Relaxed crystal structures

InAlO3 (P63mc), relaxed in r2SCAN:
{"group": "P6_3mc", "cell": {"a": 3.245, "c": 23.831}, "sites": [["In", "2b", "1/3", "2/3", 0.6254], ["In", "2b", "1/3", "2/3", 0.8749], ["Al", "2a", 0, 0, 0.0008], ["Al", "2b", "1/3", "2/3", 0.2502], ["O", "2a", 0, 0, 0.0799], ["O", "2a", 0, 0, 0.9216], ["O", "2b", "1/3", "2/3", 0.1715], ["O", "2b", "1/3", "2/3", 0.3294], ["O", "2b", "1/3", "2/3", 0.5011], ["O", "2b", "1/3", "2/3", 0.7506]]}
